Relaxed structures from a DFT study of a vacancy of B next to interstitial H in BAs (F-43m)

They can include metastable forms and reference structures, such as a clean host or a free molecule. Learned potentials proposed many of the starting structures, and made any amorphous part.

A periodic cell (128 As, 127 B and 1 H atoms, charge -2), relaxed in r2SCAN:
256
Lattice="-9.569 9.569 9.569 9.569 -9.569 9.569 9.569 9.569 -9.569" pbc="T T T"
B 9.548 7.166 -7.164
B 7.187 9.566 -7.187
As 8.374 5.973 -5.968
As 5.985 8.38 -5.986
B 4.777 4.783 -4.778
B 9.561 4.777 -4.773
B 7.173 7.177 -4.784
B 4.782 9.566 -4.783
As 3.579 3.587 -3.579
As 8.369 3.584 -3.58
As 13.154 3.591 -3.587
As 5.976 5.983 -3.586
As 10.761 5.983 -3.588
As 3.585 8.374 -3.586
As 8.372 8.376 -3.591
As 5.982 10.766 -3.592
As 3.588 13.158 -3.588
B 4.773 2.388 -2.38
B 9.565 2.39 -2.386
B 14.352 2.398 -2.394
B 2.379 4.779 -2.38
B 7.171 4.784 -2.387
B 11.956 4.789 -2.392
B 4.779 7.176 -2.388
B 9.565 7.179 -2.392
B 2.389 9.569 -2.389
B 7.175 9.569 -2.392
B 4.786 11.96 -2.393
B 2.393 14.354 -2.393
As 3.567 1.203 -1.178
As 8.368 1.197 -1.192
As 13.16 1.199 -1.195
As 1.185 3.572 -1.186
As 5.973 3.591 -1.191
As 10.763 3.59 -1.194
As 3.584 5.979 -1.192
As 8.37 5.983 -1.194
As 1.193 8.373 -1.193
As 5.979 8.375 -1.195
As 3.587 10.767 -1.195
As 1.194 13.161 -1.195
As 1.188 17.922 -1.188
B 4.773 0.002 0.004
B 9.566 0.002 0.002
B 14.359 0.002 0.001
B 2.38 2.393 0.045
B 7.171 2.394 0.004
B 11.961 2.394 0.001
B -0.003 4.78 0.002
B 4.788 4.794 0.012
B 9.566 4.786 0.002
B 2.389 7.177 0.004
B 7.178 7.183 0.004
B -0.003 9.571 0.002
B 4.782 9.571 0.002
B 2.389 11.963 0
B -0.003 14.357 0.002
B 2.4 16.735 -0.016
H -0.003 18.283 0.002
As 3.571 -1.187 1.201
As 8.369 -1.192 1.197
As 13.16 -1.193 1.197
As 1.162 1.157 1.167
As 5.972 1.199 1.199
As 10.764 1.197 1.196
As 15.565 1.203 1.183
As -1.191 3.572 1.191
As 3.587 3.595 1.196
As 8.369 3.59 1.198
As 13.159 3.591 1.195
As 1.193 5.978 1.198
As 5.982 5.988 1.198
As 10.762 5.983 1.199
As -1.199 8.373 1.198
As 3.585 8.374 1.198
As 8.372 8.377 1.2
As 1.191 10.767 1.196
As 5.979 10.767 1.199
As -1.2 13.161 1.199
As 3.586 13.16 1.197
As 1.191 15.557 1.196
As -1.193 17.922 1.193
B 4.777 -2.383 2.389
B 9.564 -2.386 2.391
B 14.352 -2.392 2.395
B 2.392 0.04 2.398
B 7.172 0.004 2.393
B 11.961 0 2.393
B 0.039 2.393 2.386
B 4.78 2.398 2.399
B 9.567 2.39 2.391
B 14.359 2.388 2.385
B -2.385 4.779 2.385
B 2.393 4.788 2.399
B 7.176 4.789 2.396
B 11.961 4.784 2.392
B -0.001 7.177 2.394
B 4.784 7.182 2.397
B 9.567 7.179 2.397
B -2.395 9.569 2.394
B 2.384 9.573 2.39
B 7.175 9.573 2.397
B -0.005 11.963 2.395
B 4.78 11.964 2.393
B -2.399 14.354 2.398
B 2.385 14.357 2.391
As 3.582 -3.582 3.588
As 8.37 -3.581 3.586
As 13.154 -3.586 3.592
As 1.196 -1.187 3.576
As 5.975 -1.191 3.591
As 10.763 -1.194 3.59
As -1.183 1.203 3.572
As 3.593 1.193 3.598
As 8.369 1.198 3.59
As 13.16 1.197 3.587
As -3.585 3.587 3.584
As 1.19 3.595 3.592
As 5.978 3.591 3.591
As 10.763 3.584 3.584
As -1.197 5.979 3.589
As 3.586 5.984 3.592
As 8.371 5.983 3.593
As -3.591 8.374 3.591
As 1.193 8.374 3.59
As 5.977 8.378 3.593
As -1.2 10.767 3.592
As 3.579 10.766 3.584
As -3.594 13.158 3.593
As 1.192 13.16 3.591
B 4.778 -4.779 4.784
B 9.557 -4.775 4.781
B 2.383 -2.383 4.782
B 7.172 -2.387 4.784
B 11.956 -2.393 4.789
B -0.002 0.002 4.779
B 4.792 0.011 4.797
B 9.566 0.002 4.786
B -2.386 2.388 4.778
B 2.393 2.398 4.785
B 7.176 2.395 4.789
B 11.962 2.391 4.783
B -4.783 4.783 4.782
B 0.006 4.794 4.793
B 4.785 4.79 4.79
B 9.571 4.777 4.778
B -2.393 7.176 4.784
B 2.391 7.182 4.79
B 7.18 7.186 4.792
B 11.959 7.177 4.788
B -4.788 9.566 4.788
B -0.003 9.571 4.788
B 4.771 9.58 4.777
B 9.565 9.571 4.795
B -2.399 11.96 4.791
B 2.387 11.964 4.785
As 8.373 -5.974 5.981
As 5.977 -3.585 5.982
As 10.76 -3.59 5.984
As 3.586 -1.191 5.98
As 8.37 -1.195 5.984
As 1.194 1.199 5.977
As 5.985 1.197 5.99
As 10.764 1.198 5.982
As -1.196 3.591 5.978
As 3.586 3.591 5.983
As 8.371 3.591 5.982
As -3.591 5.983 5.982
As 1.193 5.988 5.988
As 5.981 5.987 5.986
As 10.758 5.973 5.973
As -5.991 8.381 5.991
As -1.2 8.375 5.984
As 3.588 8.378 5.982
As 8.368 8.382 5.997
As -3.597 10.766 5.987
As 1.194 10.767 5.984
As 5.97 10.762 5.975
B 9.524 -7.176 7.188
B 7.17 -4.781 7.175
B 4.779 -2.387 7.177
B 9.564 -2.392 7.18
B 2.388 0.004 7.177
B 7.179 0.004 7.184
B -0.002 2.394 7.176
B 4.783 2.395 7.181
B 9.568 2.394 7.179
B -2.393 4.784 7.177
B 2.391 4.789 7.181
B 7.178 4.788 7.183
B -4.789 7.177 7.179
B -0.001 7.183 7.183
B 4.786 7.186 7.185
B 9.584 7.166 7.168
B -7.193 9.566 7.192
B -2.398 9.569 7.18
B 2.392 9.573 7.18
B 7.171 9.609 7.176
As 5.976 -5.974 8.378
As 3.581 -3.581 8.375
As 8.37 -3.591 8.376
As 1.191 -1.192 8.374
As 5.978 -1.195 8.376
As -1.197 1.197 8.373
As 3.584 1.198 8.375
As 8.372 1.198 8.378
As -3.585 3.584 8.374
As 1.193 3.59 8.374
As 5.977 3.591 8.377
As -5.973 5.973 8.38
As -1.199 5.983 8.375
As 3.587 5.983 8.376
As 8.372 5.988 8.377
As -3.597 8.376 8.377
As 1.195 8.377 8.377
As 5.992 8.382 8.373
As 8.401 10.726 8.406
B 7.183 -7.176 9.529
B 4.775 -4.775 9.562
B 2.385 -2.386 9.569
B 7.174 -2.392 9.57
B -0.003 0.002 9.571
B 4.781 0.002 9.572
B -2.391 2.39 9.57
B 2.385 2.39 9.573
B 7.174 2.394 9.573
B -4.778 4.777 9.566
B -0.003 4.786 9.571
B 4.772 4.777 9.577
B -2.397 7.179 9.57
B 2.391 7.179 9.573
B 7.163 7.166 9.59
As 5.979 -3.59 10.765
As 3.584 -1.194 10.768
As 1.191 1.197 10.769
As 5.977 1.198 10.769
As -1.199 3.59 10.768
As 3.579 3.584 10.768
As -3.593 5.983 10.767
As 1.193 5.983 10.768
As 5.968 5.973 10.763
B 4.784 -2.393 11.961
B 2.388 0 11.966
B -0.004 2.394 11.966
B 4.777 2.391 11.967
B -2.397 4.789 11.961
B 2.387 4.784 11.966
As 3.587 -3.586 13.16
As 1.191 -1.193 13.165
As -1.2 1.199 13.166
As 3.581 1.197 13.166
As -3.592 3.591 13.159
As 1.19 3.591 13.164
B -2.399 2.398 14.357
B 2.38 2.388 14.365
As 1.177 1.203 15.571

The perfect supercell (128 As and 128 B atoms), relaxed in HSEsol:
256
Lattice="-9.4922 9.4922 9.4922 9.4922 -9.4922 9.4922 9.4922 9.4922 -9.4922" pbc="T T T"
As 8.305 8.306 -8.305
B 9.492 7.119 -7.119
B 7.119 9.492 -7.119
As 8.305 5.933 -5.932
As 5.932 8.306 -5.932
B 4.746 4.746 -4.746
B 9.492 4.746 -4.746
B 7.119 7.119 -4.746
B 4.746 9.492 -4.746
As 3.559 3.56 -3.559
As 8.305 3.56 -3.559
As 13.051 3.56 -3.559
As 5.932 5.933 -3.559
As 10.678 5.933 -3.559
As 3.559 8.306 -3.559
As 8.305 8.306 -3.559
As 5.932 10.679 -3.559
As 3.559 13.052 -3.559
B 4.746 2.373 -2.373
B 9.492 2.373 -2.373
B 14.238 2.373 -2.373
B 2.372 4.746 -2.373
B 7.119 4.746 -2.373
B 11.865 4.746 -2.373
B 4.746 7.119 -2.373
B 9.492 7.119 -2.373
B 2.372 9.492 -2.373
B 7.119 9.492 -2.373
B 4.746 11.865 -2.373
B 2.372 14.238 -2.373
As 3.559 1.187 -1.186
As 8.305 1.187 -1.186
As 13.051 1.187 -1.186
As 1.186 3.56 -1.186
As 5.932 3.56 -1.186
As 10.678 3.56 -1.186
As 3.559 5.933 -1.186
As 8.305 5.933 -1.186
As 1.186 8.306 -1.186
As 5.932 8.306 -1.186
As 3.559 10.679 -1.186
As 1.186 13.052 -1.186
B -0.001 0 0
B 4.746 0 0
B 9.492 0 0
B 14.238 0 0
B 2.372 2.373 0
B 7.119 2.373 0
B 11.865 2.373 0
B -0.001 4.746 0
B 4.746 4.746 0
B 9.492 4.746 0
B 2.372 7.119 0
B 7.119 7.119 0
B -0.001 9.492 0
B 4.746 9.492 0
B 2.372 11.865 0
B -0.001 14.238 0
As 3.559 -1.187 1.187
As 8.305 -1.187 1.187
As 13.051 -1.187 1.187
As 1.186 1.187 1.187
As 5.932 1.187 1.187
As 10.678 1.187 1.187
As 15.424 1.187 1.187
As -1.187 3.56 1.187
As 3.559 3.56 1.187
As 8.305 3.56 1.187
As 13.051 3.56 1.187
As 1.186 5.933 1.187
As 5.932 5.933 1.187
As 10.678 5.933 1.187
As -1.187 8.306 1.187
As 3.559 8.306 1.187
As 8.305 8.306 1.187
As 1.186 10.679 1.187
As 5.932 10.679 1.187
As -1.187 13.052 1.187
As 3.559 13.052 1.187
As 1.186 15.425 1.187
B 4.746 -2.373 2.373
B 9.492 -2.373 2.373
B 14.238 -2.373 2.373
B 2.372 0 2.373
B 7.119 0 2.373
B 11.865 0 2.373
B -0.001 2.373 2.373
B 4.746 2.373 2.373
B 9.492 2.373 2.373
B 14.238 2.373 2.373
B -2.374 4.746 2.373
B 2.372 4.746 2.373
B 7.119 4.746 2.373
B 11.865 4.746 2.373
B -0.001 7.119 2.373
B 4.746 7.119 2.373
B 9.492 7.119 2.373
B -2.374 9.492 2.373
B 2.372 9.492 2.373
B 7.119 9.492 2.373
B -0.001 11.865 2.373
B 4.746 11.865 2.373
B -2.374 14.238 2.373
B 2.372 14.238 2.373
As 3.559 -3.56 3.56
As 8.305 -3.56 3.56
As 13.051 -3.56 3.56
As 1.186 -1.187 3.56
As 5.932 -1.187 3.56
As 10.678 -1.187 3.56
As -1.187 1.187 3.56
As 3.559 1.187 3.56
As 8.305 1.187 3.56
As 13.051 1.187 3.56
As -3.56 3.56 3.56
As 1.186 3.56 3.56
As 5.932 3.56 3.56
As 10.678 3.56 3.56
As -1.187 5.933 3.56
As 3.559 5.933 3.56
As 8.305 5.933 3.56
As -3.56 8.306 3.56
As 1.186 8.306 3.56
As 5.932 8.306 3.56
As -1.187 10.679 3.56
As 3.559 10.679 3.56
As -3.56 13.052 3.56
As 1.186 13.052 3.56
B 4.746 -4.746 4.746
B 9.492 -4.746 4.746
B 2.372 -2.373 4.746
B 7.119 -2.373 4.746
B 11.865 -2.373 4.746
B -0.001 0 4.746
B 4.746 0 4.746
B 9.492 0 4.746
B -2.374 2.373 4.746
B 2.372 2.373 4.746
B 7.119 2.373 4.746
B 11.865 2.373 4.746
B -4.747 4.746 4.746
B -0.001 4.746 4.746
B 4.746 4.746 4.746
B 9.492 4.746 4.746
B -2.374 7.119 4.746
B 2.372 7.119 4.746
B 7.119 7.119 4.746
B -4.747 9.492 4.746
B -0.001 9.492 4.746
B 4.746 9.492 4.746
B -2.374 11.865 4.746
B 2.372 11.865 4.746
As 8.305 -5.933 5.933
As 5.932 -3.56 5.933
As 10.678 -3.56 5.933
As 3.559 -1.187 5.933
As 8.305 -1.187 5.933
As 1.186 1.186 5.933
As 5.932 1.187 5.933
As 10.678 1.187 5.933
As -1.187 3.56 5.933
As 3.559 3.56 5.933
As 8.305 3.56 5.933
As -3.56 5.933 5.933
As 1.186 5.933 5.933
As 5.932 5.933 5.933
As 10.678 5.933 5.933
As -5.933 8.306 5.933
As -1.187 8.306 5.933
As 3.559 8.306 5.933
As 8.305 8.306 5.933
As -3.56 10.679 5.933
As 1.186 10.679 5.933
As 5.932 10.679 5.933
B 9.492 -7.119 7.119
B 7.119 -4.746 7.119
B 4.746 -2.373 7.119
B 9.492 -2.373 7.119
B 2.372 0 7.119
B 7.119 0 7.119
B -0.001 2.373 7.119
B 4.746 2.373 7.119
B 9.492 2.373 7.119
B -2.374 4.746 7.119
B 2.372 4.746 7.119
B 7.119 4.746 7.119
B -4.747 7.119 7.119
B -0.001 7.119 7.119
B 4.746 7.119 7.119
B 9.492 7.119 7.119
B -7.12 9.492 7.119
B -2.374 9.492 7.119
B 2.372 9.492 7.119
B 7.119 9.492 7.119
As 8.305 -8.306 8.306
As 5.932 -5.933 8.306
As 3.559 -3.56 8.306
As 8.305 -3.56 8.306
As 1.186 -1.187 8.306
As 5.932 -1.187 8.306
As -1.187 1.187 8.306
As 3.559 1.187 8.306
As 8.305 1.187 8.306
As -3.56 3.56 8.306
As 1.186 3.56 8.306
As 5.932 3.56 8.306
As -5.933 5.933 8.306
As -1.187 5.933 8.306
As 3.559 5.933 8.306
As 8.305 5.933 8.306
As -8.306 8.306 8.306
As -3.56 8.306 8.306
As 1.186 8.306 8.306
As 5.932 8.306 8.306
B 7.119 -7.119 9.492
B 4.746 -4.746 9.492
B 2.372 -2.373 9.492
B 7.119 -2.373 9.492
B -0.001 0 9.492
B 4.746 0 9.492
B -2.374 2.373 9.492
B 2.372 2.373 9.492
B 7.119 2.373 9.492
B -4.747 4.746 9.492
B -0.001 4.746 9.492
B 4.746 4.746 9.492
B -7.12 7.119 9.492
B -2.374 7.119 9.492
B 2.372 7.119 9.492
B 7.119 7.119 9.492
As 5.932 -3.56 10.679
As 3.559 -1.187 10.679
As 1.186 1.187 10.679
As 5.932 1.187 10.679
As -1.187 3.56 10.679
As 3.559 3.56 10.679
As -3.56 5.933 10.679
As 1.186 5.933 10.679
As 5.932 5.933 10.679
B 4.746 -2.373 11.866
B 2.372 0 11.865
B -0.001 2.373 11.865
B 4.746 2.373 11.865
B -2.374 4.746 11.865
B 2.372 4.746 11.865
As 3.559 -3.56 13.052
As 1.186 -1.187 13.052
As -1.187 1.187 13.052
As 3.559 1.187 13.052
As -3.56 3.56 13.052
As 1.186 3.56 13.052
B 2.372 -2.373 14.239
B -0.001 0 14.239
B -2.374 2.373 14.239
B 2.372 2.373 14.239
As 1.186 1.187 15.425

A periodic cell (128 As, 127 B and 1 H atoms, net moment 2 μB), relaxed in HSEsol:
256
Lattice="-9.4922 9.4922 9.4922 9.4922 -9.4922 9.4922 9.4922 9.4922 -9.4922" pbc="T T T"
As 8.309 8.31 -8.305
B 9.492 7.12 -7.119
B 7.119 9.493 -7.119
As 8.305 5.933 -5.933
As 5.932 8.306 -5.933
B 9.491 4.747 -4.746
B 7.119 7.119 -4.746
B 4.746 9.492 -4.746
As 8.304 3.56 -3.56
As 13.05 3.56 -3.558
As 5.931 5.932 -3.561
As 10.678 5.934 -3.559
As 3.56 8.305 -3.56
As 8.307 8.307 -3.559
As 5.934 10.679 -3.559
As 3.56 13.051 -3.558
B 4.745 2.372 -2.374
B 9.491 2.373 -2.373
B 14.232 2.374 -2.368
B 7.118 4.745 -2.374
B 11.864 4.747 -2.372
B 4.745 7.118 -2.374
B 9.493 7.122 -2.371
B 2.372 9.492 -2.373
B 7.121 9.493 -2.371
B 4.747 11.865 -2.372
B 2.374 14.233 -2.368
As 3.559 1.186 -1.187
As 8.305 1.186 -1.187
As 13.049 1.187 -1.184
As 1.186 3.56 -1.187
As 5.931 3.558 -1.187
As 10.678 3.56 -1.186
As 3.558 5.932 -1.187
As 8.304 5.932 -1.187
As 1.186 8.305 -1.187
As 5.931 8.304 -1.187
As 3.56 10.678 -1.186
As 1.186 13.049 -1.184
B 0.002 0.003 0
B 4.746 0 0
B 9.492 0 0
B 14.237 0.001 0.001
B 2.372 2.372 0
B 7.118 2.372 -0.001
B 11.864 2.373 0.001
B -0.001 4.746 0
B 4.74 4.741 -0.001
B 9.491 4.745 0
B 2.372 7.119 -0.001
B 7.103 7.104 0
B 11.863 7.119 0.002
B -0.001 9.492 0
B 4.745 9.491 0
B 9.454 9.455 0.007
B 2.373 11.864 0.001
B 7.118 11.863 0.002
B 0 14.238 0.001
As 3.56 -1.187 1.187
As 8.305 -1.187 1.186
As 13.051 -1.186 1.186
As 1.187 1.187 1.187
As 5.932 1.186 1.186
As 10.679 1.186 1.186
As 15.424 1.187 1.187
As -1.187 3.56 1.187
As 3.556 3.557 1.186
As 8.305 3.558 1.186
As 13.051 3.56 1.187
As 1.185 5.933 1.186
As 5.923 5.924 1.187
As 10.677 5.931 1.188
As -1.188 8.306 1.186
As 3.558 8.306 1.186
As 8.278 8.279 1.193
As 1.185 10.679 1.186
As 5.93 10.677 1.188
As -1.187 13.052 1.186
As 3.56 13.052 1.187
As 1.187 15.425 1.187
B 4.746 -2.373 2.374
B 9.493 -2.373 2.372
B 2.373 0 2.373
B 7.119 0 2.373
B 11.865 0 2.373
B -0.001 2.374 2.373
B 4.745 2.372 2.373
B 9.494 2.373 2.371
B 14.238 2.373 2.374
B -2.374 4.747 2.374
B 2.371 4.746 2.373
B 7.117 4.742 2.372
B 11.865 4.745 2.374
B 0 7.12 2.373
B 4.742 7.117 2.372
B 9.486 7.109 2.379
B -2.373 9.494 2.372
B 2.372 9.495 2.371
B 7.108 9.487 2.379
B -0.001 11.866 2.373
B 4.745 11.866 2.374
B 2.372 14.239 2.374
As 3.56 -3.559 3.56
As 1.186 -1.186 3.56
As 5.932 -1.186 3.56
As 10.679 -1.187 3.559
As -1.187 1.187 3.56
As 3.559 1.187 3.56
As 8.309 1.186 3.556
As 13.052 1.186 3.56
As -3.559 3.56 3.56
As 1.186 3.559 3.56
As 5.933 3.558 3.557
As 10.679 3.558 3.56
As -1.187 5.933 3.56
As 3.558 5.934 3.557
As 8.301 5.925 3.564
As 1.185 8.31 3.556
As 5.925 8.302 3.564
As 10.672 8.279 3.587
As -1.188 10.679 3.559
As 3.558 10.68 3.56
As 8.278 10.672 3.587
As 1.186 13.052 3.56
B 4.745 -4.744 4.747
B 2.372 -2.372 4.747
B 7.119 -2.373 4.746
B 11.864 -2.373 4.745
B 0.001 0.001 4.746
B 4.746 0.003 4.748
B 9.492 0 4.746
B -2.372 2.372 4.747
B 2.375 2.375 4.747
B 7.126 2.373 4.739
B 11.866 2.372 4.747
B -4.745 4.745 4.747
B 0.002 4.746 4.748
B 4.748 4.748 4.741
B 9.493 4.742 4.748
B -2.374 7.119 4.746
B 2.373 7.127 4.739
B 7.117 7.118 4.748
B 0 9.493 4.746
B 4.742 9.494 4.748
B -2.374 11.865 4.745
B 2.372 11.866 4.747
B 11.865 7.104 4.762
B 9.486 9.487 4.757
B 7.103 11.866 4.762
As 8.304 -5.932 5.934
As 5.931 -3.558 5.934
As 10.678 -3.56 5.931
As 3.56 -1.182 5.936
As 8.305 -1.186 5.933
As 1.188 1.188 5.934
As 5.942 1.189 5.923
As 10.679 1.186 5.933
As -1.182 3.56 5.936
As 3.565 3.565 5.925
As 8.308 3.558 5.932
As -3.558 5.932 5.934
As 1.188 5.943 5.923
As 5.932 5.933 5.933
As 10.678 5.924 5.942
As -5.933 8.304 5.934
As -1.187 8.306 5.933
As 3.558 8.308 5.932
As 8.301 8.302 5.94
As -3.561 10.679 5.931
As 1.185 10.679 5.933
As 5.923 10.679 5.942
B 9.491 -7.119 7.12
B 7.118 -4.744 7.12
B 11.864 -4.747 7.118
B 4.743 -2.369 7.122
B 9.491 -2.373 7.119
B 2.373 0.015 7.129
B 7.117 0.003 7.119
B 0.015 2.374 7.129
B 4.759 2.379 7.105
B 9.492 2.372 7.12
B -2.369 4.744 7.122
B 7.124 4.748 7.117
B 2.379 4.76 7.105
B -4.745 7.118 7.12
B 0.002 7.118 7.119
B 4.748 7.125 7.117
B 9.493 7.117 7.123
B -7.119 9.491 7.12
B -2.374 9.492 7.119
B 2.371 9.493 7.12
B 7.117 9.494 7.123
As 8.305 -8.304 8.307
As 5.931 -5.932 8.307
As 3.558 -3.558 8.307
As 8.304 -3.559 8.305
As 1.188 -1.183 8.311
As 5.929 -1.182 8.305
As -1.183 1.188 8.311
As 3.583 1.217 8.282
As 8.305 1.187 8.306
As -3.559 3.558 8.307
As 1.217 3.583 8.282
As 5.94 3.565 8.3
As -5.932 5.932 8.307
As -1.182 5.93 8.305
As 3.565 5.94 8.3
As 8.308 5.934 8.307
As -8.305 8.306 8.307
As -3.559 8.305 8.305
As 1.186 8.306 8.306
As 5.933 8.308 8.307
B 7.118 -7.118 9.493
B 4.745 -4.745 9.493
B 7.118 -2.372 9.493
B 4.736 0.015 9.492
B 7.118 2.375 9.49
B -4.745 4.746 9.493
B 0.015 4.737 9.492
B 4.759 4.76 9.486
B -7.119 7.119 9.493
B -2.372 7.119 9.493
B 2.375 7.119 9.49
B 7.126 7.127 9.492
H 1.94 1.941 9.924
As 3.583 3.583 10.648
As 5.931 -3.558 10.679
As 3.553 -1.183 10.677
As 5.931 1.188 10.677
As -1.183 3.554 10.677
As -3.558 5.932 10.679
As 1.188 5.932 10.677
As 5.942 5.943 10.677
As 1.078 1.078 10.787
B 4.744 -2.371 11.864
B 2.365 -0.037 11.903
B -0.038 2.366 11.903
B 4.736 2.374 11.85
B -2.371 4.744 11.864
B 2.373 4.737 11.85
B 7.117 4.746 11.863
B 4.746 7.118 11.863
As 3.553 1.188 13.048
As 1.188 3.554 13.048
As 5.929 3.56 13.047
As 3.56 5.93 13.047
As 3.559 -3.561 13.053
As 5.931 -1.185 13.05
As -3.561 3.56 13.053
As -1.185 5.932 13.05
B 4.744 0.001 14.236
B 2.37 2.371 14.239
B 0.001 4.744 14.236
B 4.743 4.744 14.234
As 1.184 1.185 15.427
As 3.558 3.558 15.424
